Relaxed structures from a DFT study of H2S adsorbed on amorphous Si3N4 with 4.3 NH2 and 4.3 NH per nm²

They can include metastable forms and reference structures, such as a clean host or a free molecule. Learned potentials proposed many of the starting structures, and made any amorphous part.

A slab (H30N46SSi31), relaxed in r2SCAN+rVV10 with the first 39 atoms held:
108
Lattice="10.7284 0 0 0.5929 10.8538 0 0 0 26" pbc="T T F"
H 2.188 4.547 5
H 5.754 2.33 5.18
H 10.494 4.261 5.169
H 3.997 7.335 5.398
H 6.981 8.052 5.417
H 3.483 2.948 5.589
H 6.258 10.457 5.727
H 5.228 4.859 5.786
Si 1.007 4.577 5.898
H 1.956 8.568 6.009
H 10.335 1.802 6.179
N 3.734 6.919 6.282
Si 5.192 1.868 6.478
N 3.711 2.662 6.536
N 8.811 6.255 6.483
H 2.967 10.382 6.474
N 5.474 0.144 6.553
H 8.732 0.884 6.606
H 11.187 8.916 6.608
N 0.959 6.191 6.706
Si 7.428 7.49 6.714
N 8.138 0.096 6.828
Si 4.791 5.75 6.882
Si 2.231 7.385 6.867
N 10.335 8.554 7.019
N 1.193 3.546 7.276
Si 10.277 6.88 7.401
N 3.258 10.443 7.433
Si 10.619 2.415 7.501
N 6.178 6.616 7.522
Si 6.697 0.455 7.707
N 6.376 2.136 7.84
Si 2.889 3.427 7.774
Si 9.291 9.658 7.783
Si 8.696 4.95 7.914
N 7.897 8.588 7.904
N 9.094 3.269 7.985
N 3.942 4.813 8.137
N 2.371 7.853 8.543
Si 2.265 0.795 8.617
N 0.543 1.141 8.562
Si 3.486 9.261 8.63
Si 7.494 3.03 8.839
N 9.8 5.965 8.786
N 7.275 4.743 8.893
N 3.079 2.264 9
N 4.981 8.627 8.995
Si 6.638 8.921 9.038
Si 6.423 6.202 9.217
N 7.103 10.532 9.342
N 9.646 10.529 9.309
Si 3.92 5.094 9.822
N 3.429 10.559 9.808
Si 10.526 0.27 9.895
Si 1.968 7.07 10.103
N 7.02 7.598 10.112
N 5.008 6.283 10.239
N 2.297 5.345 10.281
Si 10.033 5.746 10.445
N 7.782 2.46 10.459
Si 8.428 10.34 10.505
Si 3.657 2.447 10.624
N 4.638 3.793 10.605
Si 4.715 7.944 10.614
N 0.967 9.682 10.603
N 10.52 4.108 10.806
N 0.386 7.049 10.763
N 3.04 7.998 11.137
N 4.74 1.266 11.241
N 10.479 1.358 11.268
Si 9.424 2.772 11.272
Si 4.377 10.705 11.268
Si 1.448 4.248 11.369
Si 10.643 8.576 11.418
N 8.97 8.864 11.352
H 5.059 4.056 11.489
N 8.728 6.028 11.512
Si 7.926 7.518 11.549
Si 6.447 1.772 11.55
N 2.225 2.7 11.584
N 5.247 9.274 11.604
Si 2.145 9.372 11.834
N 7.381 0.383 11.892
Si 1.265 1.399 12.228
H 8.575 5.319 12.222
N 2.938 10.838 12.314
H 5.84 9.137 12.417
H 7.88 10.682 12.73
N 6.202 2.81 12.885
N 8.995 3.227 12.892
N 0.864 8.813 12.87
N 1.505 4.944 12.967
N 7.077 7.689 13.045
H 6.822 3.561 13.14
H 0.99 5.809 13.083
H 5.305 2.847 13.341
H 6.419 6.962 13.313
H 8.473 2.53 13.411
H 9.835 3.427 13.427
H 3.997 7.293 13.46
H 3.151 5.555 13.636
H 0.981 8.154 13.626
H 1.239 4.288 13.695
N 0.776 1.834 13.832
H 7.676 7.891 13.835
H 10.694 1.318 14.155
S 4.194 6.226 14.256
H 1.516 1.692 14.51

A slab (H30N46SSi31), relaxed in r2SCAN+rVV10 with the first 39 atoms held:
108
Lattice="10.7284 0 0 0.5929 10.8538 0 0 0 26" pbc="T T F"
H 2.188 4.547 5
H 5.754 2.33 5.18
H 10.494 4.261 5.169
H 3.997 7.335 5.398
H 6.981 8.052 5.417
H 3.483 2.948 5.589
H 6.258 10.457 5.727
H 5.228 4.859 5.786
Si 1.007 4.577 5.898
H 1.956 8.568 6.009
H 10.335 1.802 6.179
N 3.734 6.919 6.282
Si 5.192 1.868 6.478
N 3.711 2.662 6.536
N 8.811 6.255 6.483
H 2.967 10.382 6.474
N 5.474 0.144 6.553
H 8.732 0.884 6.606
H 11.187 8.916 6.608
N 0.959 6.191 6.706
Si 7.428 7.49 6.714
N 8.138 0.096 6.828
Si 4.791 5.75 6.882
Si 2.231 7.385 6.867
N 10.335 8.554 7.019
N 1.193 3.546 7.276
Si 10.277 6.88 7.401
N 3.258 10.443 7.433
Si 10.619 2.415 7.501
N 6.178 6.616 7.522
Si 6.697 0.455 7.707
N 6.376 2.136 7.84
Si 2.889 3.427 7.774
Si 9.291 9.658 7.783
Si 8.696 4.95 7.914
N 7.897 8.588 7.904
N 9.094 3.269 7.985
N 3.942 4.813 8.137
N 2.371 7.853 8.543
Si 2.263 0.795 8.617
N 0.542 1.139 8.561
Si 3.484 9.261 8.628
Si 7.495 3.029 8.84
N 9.799 5.965 8.787
N 7.275 4.742 8.894
N 3.078 2.262 8.999
N 4.98 8.626 8.989
Si 6.636 8.923 9.034
Si 6.421 6.2 9.217
N 7.102 10.533 9.342
N 9.646 10.527 9.309
Si 3.915 5.093 9.822
N 3.428 10.556 9.809
Si 10.525 0.27 9.895
Si 1.965 7.066 10.098
N 7.008 7.603 10.115
N 5.007 6.279 10.243
N 2.291 5.343 10.269
Si 10.037 5.744 10.448
N 7.783 2.46 10.46
Si 8.428 10.339 10.505
Si 3.651 2.447 10.626
N 4.632 3.792 10.602
Si 4.723 7.945 10.608
N 0.968 9.681 10.6
N 10.524 4.111 10.814
N 0.386 7.05 10.761
N 3.041 7.992 11.138
N 4.74 1.267 11.242
N 10.476 1.356 11.268
Si 9.43 2.776 11.273
Si 4.376 10.706 11.267
Si 1.456 4.257 11.391
Si 10.643 8.575 11.416
N 8.969 8.861 11.35
Si 6.447 1.772 11.549
H 5.071 4.039 11.482
N 8.727 6.03 11.511
Si 7.923 7.517 11.545
N 2.221 2.696 11.584
N 5.243 9.274 11.605
Si 2.144 9.375 11.832
N 7.379 0.381 11.893
Si 1.263 1.398 12.229
H 8.57 5.322 12.221
N 2.941 10.836 12.314
H 5.872 9.155 12.392
H 7.878 10.678 12.73
N 6.2 2.824 12.87
N 9.003 3.224 12.898
N 0.863 8.816 12.868
N 1.564 4.956 12.961
N 7.069 7.692 13.042
H 1.127 5.853 13.121
H 3.464 7.041 13.087
H 6.866 3.518 13.17
H 6.341 7.027 13.284
H 8.529 2.499 13.425
H 5.328 2.83 13.371
H 9.844 3.463 13.415
H 0.986 8.163 13.629
H 1.406 4.332 13.741
N 0.771 1.812 13.836
H 7.674 7.813 13.844
H 10.687 1.294 14.15
S 3.823 6.824 14.375
H 1.508 1.664 14.515
H 4.382 8.044 14.478

A slab (H30N46SSi31), relaxed in r2SCAN+rVV10 with the first 39 atoms held:
108
Lattice="10.7284 0 0 0.5929 10.8538 0 0 0 26" pbc="T T F"
H 2.188 4.547 5
H 5.754 2.33 5.18
H 10.494 4.261 5.169
H 3.997 7.335 5.398
H 6.981 8.052 5.417
H 3.483 2.948 5.589
H 6.258 10.457 5.727
H 5.228 4.859 5.786
Si 1.007 4.577 5.898
H 1.956 8.568 6.009
H 10.335 1.802 6.179
N 3.734 6.919 6.282
Si 5.192 1.868 6.478
N 3.711 2.662 6.536
N 8.811 6.255 6.483
H 2.967 10.382 6.474
N 5.474 0.144 6.553
H 8.732 0.884 6.606
H 11.187 8.916 6.608
N 0.959 6.191 6.706
Si 7.428 7.49 6.714
N 8.138 0.096 6.828
Si 4.791 5.75 6.882
Si 2.231 7.385 6.867
N 10.335 8.554 7.019
N 1.193 3.546 7.276
Si 10.277 6.88 7.401
N 3.258 10.443 7.433
Si 10.619 2.415 7.501
N 6.178 6.616 7.522
Si 6.697 0.455 7.707
N 6.376 2.136 7.84
Si 2.889 3.427 7.774
Si 9.291 9.658 7.783
Si 8.696 4.95 7.914
N 7.897 8.588 7.904
N 9.094 3.269 7.985
N 3.942 4.813 8.137
N 2.371 7.853 8.543
Si 2.261 0.794 8.616
N 0.539 1.143 8.567
Si 3.485 9.261 8.629
Si 7.498 3.027 8.841
N 9.801 5.961 8.787
N 7.274 4.739 8.893
N 3.08 2.258 8.992
N 4.979 8.627 9.003
Si 6.638 8.914 9.04
Si 6.426 6.199 9.219
N 7.098 10.529 9.336
N 9.643 10.536 9.314
Si 3.918 5.097 9.822
N 3.42 10.557 9.809
Si 10.522 0.28 9.904
Si 1.964 7.063 10.097
N 7.038 7.59 10.103
N 5.011 6.284 10.247
N 2.29 5.344 10.264
Si 10.031 5.741 10.449
N 7.789 2.454 10.465
Si 8.418 10.351 10.5
Si 3.648 2.449 10.617
N 4.632 3.791 10.594
Si 4.701 7.943 10.617
N 0.958 9.691 10.615
N 10.526 4.114 10.832
N 11.108 7.053 10.753
N 3.03 7.992 11.139
N 4.731 1.27 11.24
N 10.471 1.355 11.287
Si 9.432 2.78 11.29
Si 4.37 10.707 11.266
Si 1.467 4.261 11.395
Si 10.632 8.573 11.402
N 8.96 8.876 11.359
Si 6.435 1.785 11.536
H 5.072 4.021 11.48
N 8.716 6.024 11.509
N 2.218 2.693 11.569
Si 7.922 7.519 11.552
N 5.26 9.279 11.589
Si 2.146 9.367 11.828
N 7.347 0.382 11.901
Si 1.268 1.408 12.242
H 8.614 5.349 12.259
N 2.934 10.829 12.319
H 5.704 9.095 12.483
H 7.62 10.589 12.613
N 6.189 2.88 12.824
N 9.009 3.217 12.92
N 0.863 8.782 12.873
N 1.611 4.971 12.955
H 1.272 5.914 13.075
N 7.088 7.686 13.059
H 6.924 3.473 13.177
H 5.393 2.78 13.433
H 9.859 3.459 13.421
H 6.561 6.9 13.416
H 8.579 2.469 13.453
H 1.01 8.039 13.544
H 1.364 4.387 13.743
H 8.506 0.229 13.826
N 0.817 1.879 13.839
H 7.643 8.09 13.805
H 10.498 9.82 14.16
H 10.781 1.352 14.255
H 1.598 1.838 14.484
S 9.568 10.47 14.933

A slab (H30N46SSi31), relaxed in r2SCAN+rVV10 with the first 39 atoms held:
108
Lattice="10.7284 0 0 0.5929 10.8538 0 0 0 26" pbc="T T F"
H 2.188 4.547 5
H 5.754 2.33 5.18
H 10.494 4.261 5.169
H 3.997 7.335 5.398
H 6.981 8.052 5.417
H 3.483 2.948 5.589
H 6.258 10.457 5.727
H 5.228 4.859 5.786
Si 1.007 4.577 5.898
H 1.956 8.568 6.009
H 10.335 1.802 6.179
N 3.734 6.919 6.282
Si 5.192 1.868 6.478
N 3.711 2.662 6.536
N 8.811 6.255 6.483
H 2.967 10.382 6.474
N 5.474 0.144 6.553
H 8.732 0.884 6.606
H 11.187 8.916 6.608
N 0.959 6.191 6.706
Si 7.428 7.49 6.714
N 8.138 0.096 6.828
Si 4.791 5.75 6.882
Si 2.231 7.385 6.867
N 10.335 8.554 7.019
N 1.193 3.546 7.276
Si 10.277 6.88 7.401
N 3.258 10.443 7.433
Si 10.619 2.415 7.501
N 6.178 6.616 7.522
Si 6.697 0.455 7.707
N 6.376 2.136 7.84
Si 2.889 3.427 7.774
Si 9.291 9.658 7.783
Si 8.696 4.95 7.914
N 7.897 8.588 7.904
N 9.094 3.269 7.985
N 3.942 4.813 8.137
N 2.371 7.853 8.543
Si 2.264 0.795 8.615
N 0.543 1.14 8.561
Si 3.487 9.26 8.63
Si 7.495 3.03 8.837
N 9.799 5.964 8.788
N 7.276 4.742 8.896
N 3.077 2.263 8.999
N 4.98 8.626 8.999
Si 6.637 8.919 9.04
Si 6.423 6.203 9.218
N 7.105 10.532 9.342
N 9.649 10.53 9.309
Si 3.923 5.095 9.822
N 3.429 10.56 9.806
Si 10.531 0.267 9.895
Si 1.968 7.07 10.102
N 7.028 7.595 10.108
N 5.011 6.284 10.243
N 2.297 5.344 10.274
N 7.785 2.458 10.458
Si 10.03 5.751 10.451
Si 8.431 10.338 10.503
Si 3.658 2.45 10.621
N 4.642 3.79 10.593
Si 4.706 7.943 10.62
N 0.97 9.681 10.606
N 10.517 4.113 10.819
N 0.386 7.05 10.762
N 3.036 7.997 11.137
N 4.742 1.268 11.238
N 10.487 1.356 11.268
Si 9.433 2.768 11.271
N 8.971 8.863 11.35
Si 4.377 10.705 11.261
Si 1.453 4.257 11.373
Si 10.643 8.577 11.418
Si 6.45 1.766 11.534
H 5.096 4.016 11.473
N 8.734 6.04 11.53
N 2.228 2.708 11.584
Si 7.916 7.525 11.554
N 5.257 9.28 11.591
Si 2.148 9.368 11.838
N 7.386 0.382 11.896
Si 1.274 1.403 12.227
H 8.542 5.323 12.22
N 2.943 10.838 12.312
H 5.816 9.144 12.428
H 7.837 10.649 12.707
N 6.194 2.865 12.833
N 9.013 3.179 12.912
N 0.861 8.817 12.873
N 1.526 4.984 12.955
H 1.027 5.86 13.047
N 7.058 7.714 13.041
H 6.985 3.365 13.217
H 6.276 7.104 13.268
H 8.639 2.384 13.42
H 9.857 3.448 13.408
H 5.507 2.606 13.525
H 5.11 4.771 13.566
H 3.283 5.485 13.599
H 0.971 8.158 13.629
H 1.271 4.355 13.71
N 0.803 1.851 13.834
H 7.651 7.798 13.856
H 10.776 1.284 14.203
S 4.465 5.712 14.279
H 1.577 1.779 14.486
